Relaxed structures from a DFT study of SbCl3 adsorbed on α-cristobalite SiO2(101) with 4.9 single silanols per nm²

They can include metastable forms and reference structures, such as a clean host or a free molecule. Learned potentials proposed many of the starting structures, and made any amorphous part.

A slab (Cl3H16O64SbSi32), relaxed in r2SCAN+rVV10 with the first 40 atoms held:
116
Lattice="12.8567 0 0 -2.0524 12.6918 0 0 0 29" pbc="T T F"
H 7.08 2.814 5
H 3.353 5.987 5
H -0.375 9.16 5
H 8.755 12.333 5
H 1.73 0.184 5.474
H 10.859 3.357 5.474
H 7.132 6.53 5.474
H 3.405 9.703 5.474
O 5.86 1.102 6.332
O 2.133 4.275 6.332
O 11.262 7.448 6.332
O 7.535 10.621 6.332
Si 6.589 2.542 6.355
Si 2.862 5.715 6.355
Si -0.866 8.888 6.355
Si 8.264 12.061 6.355
Si 2.254 0.294 6.843
O 9.267 0.518 6.773
Si 11.383 3.467 6.843
O 5.539 3.691 6.773
Si 7.656 6.64 6.843
O 1.812 6.864 6.773
Si 3.929 9.813 6.843
O 10.941 10.037 6.773
O 0 2.816 6.898
O 9.129 5.989 6.898
O 5.402 9.162 6.898
O 1.675 12.335 6.898
Si 5.232 0.017 7.345
O 2.383 1.84 7.29
Si 1.505 3.19 7.345
O 11.512 5.013 7.29
Si 10.634 6.363 7.345
O 7.785 8.186 7.29
Si 6.907 9.536 7.345
O 4.058 11.358 7.29
O 7.806 2.577 7.414
O 4.078 5.75 7.414
O 0.351 8.923 7.414
O 9.48 12.096 7.414
Si 9.105 1.715 7.85
Si 1.645 8.063 7.847
Si 10.782 11.239 7.849
O 10.404 2.676 7.864
Si 5.381 4.895 7.853
O 6.681 5.851 7.863
O 2.953 9.013 7.866
O -0.775 12.197 7.862
O 5.242 0.658 8.827
O 1.532 3.839 8.82
O 10.634 7.013 8.823
O 6.939 10.162 8.832
O 8.919 1.101 9.332
O 1.395 7.47 9.327
O 10.613 10.657 9.344
O 5.227 4.337 9.364
O 0.062 2.188 10.225
Si 4.604 0.423 10.29
Si 0.858 3.595 10.261
O 9.211 5.377 10.287
Si 9.992 6.797 10.283
O 5.462 8.529 10.254
Si 6.274 9.931 10.28
O 1.785 11.689 10.286
O 3.592 1.632 10.644
O -0.156 4.806 10.598
O 8.986 8.004 10.646
O 5.271 11.153 10.603
Si 1.922 7.665 10.843
Si 9.417 1.321 10.857
Si 5.679 4.557 10.904
Si -1.739 10.893 10.866
O 3.386 7.004 10.986
O 10.892 0.718 11.1
O -0.283 10.255 11.12
O 9.532 2.901 11.163
O 7.155 3.973 11.203
O 2.087 9.226 11.207
O -1.608 12.463 11.211
O 5.76 6.122 11.313
Si 4.884 7.485 11.346
O 5.785 0.457 11.395
Si 12.432 1.123 11.353
O 2.015 3.603 11.389
Si 8.728 4.275 11.371
O 11.174 6.815 11.385
O 7.425 9.934 11.417
Si 1.268 10.609 11.387
Si -0.384 5.926 11.745
O 8.376 0.567 11.835
Si 3.351 2.775 11.769
O 4.623 3.771 11.839
O 0.904 6.899 11.843
Si 8.789 9.149 11.783
O 10.05 10.155 11.829
Si 5.044 12.271 11.756
O -0.221 1.787 12.824
O 5.001 8.272 12.759
O 9.025 4.839 12.877
O 1.48 11.204 12.879
H 0.66 1.699 13.212
O 2.995 2.134 13.218
H 9.95 4.921 13.166
O -0.782 5.213 13.155
H 2.389 11.23 13.207
O 4.693 11.554 13.172
O 8.572 8.487 13.25
H -0.326 4.404 13.408
H 5.123 10.714 13.363
H 4.825 7.859 13.619
H 3.65 1.599 13.672
H 9.315 8.412 13.855
Sb 7.116 6.013 14.354
Cl 6.655 3.83 15.128
Cl 5.389 7.077 15.684
Cl 8.918 6.457 15.814

A slab (Cl3H16O64SbSi32), relaxed in r2SCAN+rVV10 with the first 40 atoms held:
116
Lattice="12.8567 0 0 -2.0524 12.6918 0 0 0 29" pbc="T T F"
H 7.08 2.814 5
H 3.353 5.987 5
H -0.375 9.16 5
H 8.755 12.333 5
H 1.73 0.184 5.474
H 10.859 3.357 5.474
H 7.132 6.53 5.474
H 3.405 9.703 5.474
O 5.86 1.102 6.332
O 2.133 4.275 6.332
O 11.262 7.448 6.332
O 7.535 10.621 6.332
Si 6.589 2.542 6.355
Si 2.862 5.715 6.355
Si -0.866 8.888 6.355
Si 8.264 12.061 6.355
Si 2.254 0.294 6.843
O 9.267 0.518 6.773
Si 11.383 3.467 6.843
O 5.539 3.691 6.773
Si 7.656 6.64 6.843
O 1.812 6.864 6.773
Si 3.929 9.813 6.843
O 10.941 10.037 6.773
O 0 2.816 6.898
O 9.129 5.989 6.898
O 5.402 9.162 6.898
O 1.675 12.335 6.898
Si 5.232 0.017 7.345
O 2.383 1.84 7.29
Si 1.505 3.19 7.345
O 11.512 5.013 7.29
Si 10.634 6.363 7.345
O 7.785 8.186 7.29
Si 6.907 9.536 7.345
O 4.058 11.358 7.29
O 7.806 2.577 7.414
O 4.078 5.75 7.414
O 0.351 8.923 7.414
O 9.48 12.096 7.414
Si 9.103 1.72 7.848
Si 10.777 11.241 7.843
O 10.41 2.671 7.864
Si 5.379 4.892 7.854
O 6.68 5.849 7.862
Si 1.647 8.063 7.854
O 2.953 9.016 7.865
O -0.772 12.189 7.867
O 5.266 0.631 8.836
O 1.546 3.813 8.832
O 10.682 7.011 8.819
O 6.929 10.156 8.838
O 8.888 1.153 9.342
O 10.546 10.677 9.34
O 5.206 4.317 9.352
O 1.425 7.495 9.351
O 9.261 5.292 10.194
Si 4.646 0.376 10.301
O 0.145 2.121 10.262
Si 0.922 3.543 10.293
Si 10.032 6.712 10.256
O 5.488 8.492 10.268
Si 6.28 9.902 10.293
O 1.82 11.643 10.295
O 3.621 1.572 10.648
O -0.118 4.729 10.638
O 8.995 7.9 10.613
O 5.289 11.117 10.664
Si 9.432 1.339 10.854
Si 5.702 4.516 10.883
Si 1.933 7.655 10.881
Si 11.081 10.848 10.851
O 10.902 0.69 10.988
O 3.406 7.026 11.039
O -0.312 10.197 10.998
O 7.184 3.913 11.101
O 9.572 2.897 11.26
Si 8.732 4.273 11.348
O 5.808 6.081 11.272
O 2.044 9.209 11.314
O -1.651 12.387 11.322
O 5.815 0.392 11.416
Si 12.422 1.082 11.36
O 2.088 3.564 11.409
O 11.186 6.729 11.385
Si 4.929 7.433 11.368
O 7.456 9.869 11.413
Si 1.214 10.591 11.362
Si 8.79 9.029 11.743
O 8.421 0.568 11.842
Si 3.411 2.707 11.79
O 4.672 3.722 11.834
Si -0.36 5.862 11.769
O 0.912 6.855 11.848
O 10.044 10.061 11.826
Si 5.103 12.259 11.807
O 12.536 1.786 12.82
O 8.953 4.998 12.795
O 1.37 11.322 12.811
O 4.989 8.089 12.851
O 3.159 2.02 13.233
H 9.849 4.937 13.157
O -0.731 5.16 13.19
H 5.85 8.284 13.233
O 8.611 8.342 13.215
H 3.461 1.114 13.35
H 8.745 7.386 13.262
O 4.997 11.62 13.287
H -0.324 4.308 13.381
H 0.179 1.317 13.5
H 4.281 11.002 13.453
H 0.89 10.939 13.554
Cl -0.751 8.929 14.257
Sb 10.368 10.395 14.889
Cl -1.046 12.308 14.998
Cl 10.448 9.878 17.171

A slab (Cl3H16O64SbSi32), relaxed in r2SCAN+rVV10 with the first 40 atoms held:
116
Lattice="12.8567 0 0 -2.0524 12.6918 0 0 0 29" pbc="T T F"
H 7.08 2.814 5
H 3.353 5.987 5
H -0.375 9.16 5
H 8.755 12.333 5
H 1.73 0.184 5.474
H 10.859 3.357 5.474
H 7.132 6.53 5.474
H 3.405 9.703 5.474
O 5.86 1.102 6.332
O 2.133 4.275 6.332
O 11.262 7.448 6.332
O 7.535 10.621 6.332
Si 6.589 2.542 6.355
Si 2.862 5.715 6.355
Si -0.866 8.888 6.355
Si 8.264 12.061 6.355
Si 2.254 0.294 6.843
O 9.267 0.518 6.773
Si 11.383 3.467 6.843
O 5.539 3.691 6.773
Si 7.656 6.64 6.843
O 1.812 6.864 6.773
Si 3.929 9.813 6.843
O 10.941 10.037 6.773
O 0 2.816 6.898
O 9.129 5.989 6.898
O 5.402 9.162 6.898
O 1.675 12.335 6.898
Si 5.232 0.017 7.345
O 2.383 1.84 7.29
Si 1.505 3.19 7.345
O 11.512 5.013 7.29
Si 10.634 6.363 7.345
O 7.785 8.186 7.29
Si 6.907 9.536 7.345
O 4.058 11.358 7.29
O 7.806 2.577 7.414
O 4.078 5.75 7.414
O 0.351 8.923 7.414
O 9.48 12.096 7.414
Si 9.108 1.72 7.849
Si 5.378 4.888 7.85
Si 10.774 11.236 7.848
O 10.407 2.678 7.863
O 6.676 5.849 7.864
Si 1.654 8.068 7.853
O 2.954 9.024 7.863
O -0.775 12.186 7.866
O 5.264 0.642 8.832
O 1.514 3.831 8.827
O 10.662 7.013 8.819
O 6.908 10.185 8.823
O 8.938 1.139 9.345
O 5.192 4.275 9.332
O 10.524 10.643 9.327
O 1.499 7.51 9.364
O 9.191 5.36 10.223
Si 4.598 0.411 10.28
O 0.111 2.169 10.286
Si 0.876 3.595 10.29
Si 9.987 6.768 10.259
O 5.481 8.55 10.286
Si 6.264 9.97 10.283
O 1.734 11.702 10.254
O 3.596 1.634 10.603
O -0.137 4.803 10.643
O 8.972 7.978 10.595
O 5.259 11.178 10.645
Si 11.05 10.837 10.843
Si 9.442 1.375 10.866
Si 5.69 4.495 10.857
Si 1.95 7.729 10.904
O -0.343 10.176 10.986
O 10.898 0.737 11.121
O 7.164 3.893 11.102
O 9.573 2.945 11.212
O 5.804 6.075 11.164
O 3.426 7.145 11.203
O -1.642 12.398 11.209
O 2.031 9.294 11.314
Si 1.155 10.657 11.346
O 5.749 0.414 11.418
Si 12.45 1.09 11.388
O 2.058 3.63 11.395
Si 8.705 4.297 11.352
O 11.144 6.776 11.388
Si 4.999 7.448 11.371
O 7.445 9.986 11.386
Si 8.744 9.097 11.745
O 8.374 0.637 11.829
Si 3.368 2.752 11.756
O 4.648 3.74 11.835
Si -0.378 5.947 11.769
O 0.895 6.942 11.839
O 10.031 10.07 11.842
Si 5.061 12.321 11.783
O 8.911 4.964 12.822
O 1.272 11.444 12.759
O -0.193 1.687 12.879
O 5.295 8.014 12.877
H 0.716 1.711 13.207
O 3.018 2.036 13.172
H 9.793 4.88 13.207
O -0.738 5.304 13.215
H 6.22 8.095 13.166
O 8.347 8.381 13.154
O 4.843 11.66 13.25
H 3.449 1.196 13.364
H 8.795 7.563 13.397
H 1.095 11.033 13.619
H -0.089 4.758 13.666
H 5.586 11.582 13.855
Sb 3.386 9.187 14.356
Cl 2.929 7.005 15.136
Cl 1.661 10.253 15.686
Cl 5.19 9.636 15.813

A slab (Cl3H16O64SbSi32), relaxed in r2SCAN+rVV10 with the first 40 atoms held:
116
Lattice="12.8567 0 0 -2.0524 12.6918 0 0 0 29" pbc="T T F"
H 7.08 2.814 5
H 3.353 5.987 5
H -0.375 9.16 5
H 8.755 12.333 5
H 1.73 0.184 5.474
H 10.859 3.357 5.474
H 7.132 6.53 5.474
H 3.405 9.703 5.474
O 5.86 1.102 6.332
O 2.133 4.275 6.332
O 11.262 7.448 6.332
O 7.535 10.621 6.332
Si 6.589 2.542 6.355
Si 2.862 5.715 6.355
Si -0.866 8.888 6.355
Si 8.264 12.061 6.355
Si 2.254 0.294 6.843
O 9.267 0.518 6.773
Si 11.383 3.467 6.843
O 5.539 3.691 6.773
Si 7.656 6.64 6.843
O 1.812 6.864 6.773
Si 3.929 9.813 6.843
O 10.941 10.037 6.773
O 0 2.816 6.898
O 9.129 5.989 6.898
O 5.402 9.162 6.898
O 1.675 12.335 6.898
Si 5.232 0.017 7.345
O 2.383 1.84 7.29
Si 1.505 3.19 7.345
O 11.512 5.013 7.29
Si 10.634 6.363 7.345
O 7.785 8.186 7.29
Si 6.907 9.536 7.345
O 4.058 11.358 7.29
O 7.806 2.577 7.414
O 4.078 5.75 7.414
O 0.351 8.923 7.414
O 9.48 12.096 7.414
Si 9.108 1.72 7.849
Si 5.378 4.888 7.849
Si 10.774 11.236 7.848
O 10.407 2.678 7.862
O 6.676 5.849 7.864
Si 1.654 8.067 7.854
O 2.954 9.023 7.863
O -0.775 12.186 7.866
O 5.263 0.642 8.832
O 1.518 3.833 8.826
O 10.661 7.015 8.819
O 6.907 10.185 8.824
O 8.939 1.139 9.345
O 5.193 4.274 9.332
O 10.523 10.647 9.329
O 1.498 7.511 9.366
O 9.191 5.362 10.222
Si 4.598 0.411 10.281
O 0.112 2.166 10.276
Si 0.876 3.593 10.286
Si 9.987 6.771 10.259
O 5.478 8.552 10.287
Si 6.262 9.971 10.283
O 1.737 11.699 10.257
O 3.593 1.632 10.604
O -0.14 4.799 10.637
O 8.972 7.98 10.595
O 5.258 11.18 10.645
Si 11.049 10.839 10.845
Si 9.442 1.378 10.867
Si 5.689 4.496 10.858
Si 1.946 7.726 10.907
O -0.344 10.179 10.986
O 10.899 0.742 11.124
O 7.163 3.896 11.105
O 9.572 2.948 11.211
O 5.801 6.077 11.163
O 3.424 7.144 11.204
O -1.644 12.399 11.215
O 2.025 9.29 11.32
Si 1.154 10.656 11.349
O 5.75 0.418 11.417
Si 12.452 1.094 11.385
O 2.054 3.627 11.395
Si 8.704 4.301 11.353
O 11.146 6.78 11.386
Si 4.996 7.449 11.372
O 7.443 9.987 11.387
Si 8.743 9.098 11.745
O 8.375 0.639 11.829
Si 3.366 2.752 11.755
O 4.646 3.74 11.833
Si -0.382 5.94 11.764
O 0.892 6.933 11.839
O 10.03 10.072 11.843
Si 5.061 12.324 11.783
O 8.914 4.968 12.822
O 1.272 11.444 12.761
O -0.184 1.704 12.871
O 5.294 8.013 12.878
H 0.725 1.711 13.2
O 3.015 2.037 13.172
H 9.802 4.895 13.197
O -0.75 5.287 13.205
H 6.219 8.095 13.166
O 8.346 8.382 13.154
O 4.841 11.663 13.25
H 3.453 1.202 13.37
H 8.793 7.564 13.397
H -0.142 4.664 13.611
H 1.101 11.035 13.623
H 5.584 11.579 13.855
Sb 3.395 9.195 14.364
Cl 2.945 7.023 15.168
Cl 1.682 10.277 15.696
Cl 5.213 9.656 15.801
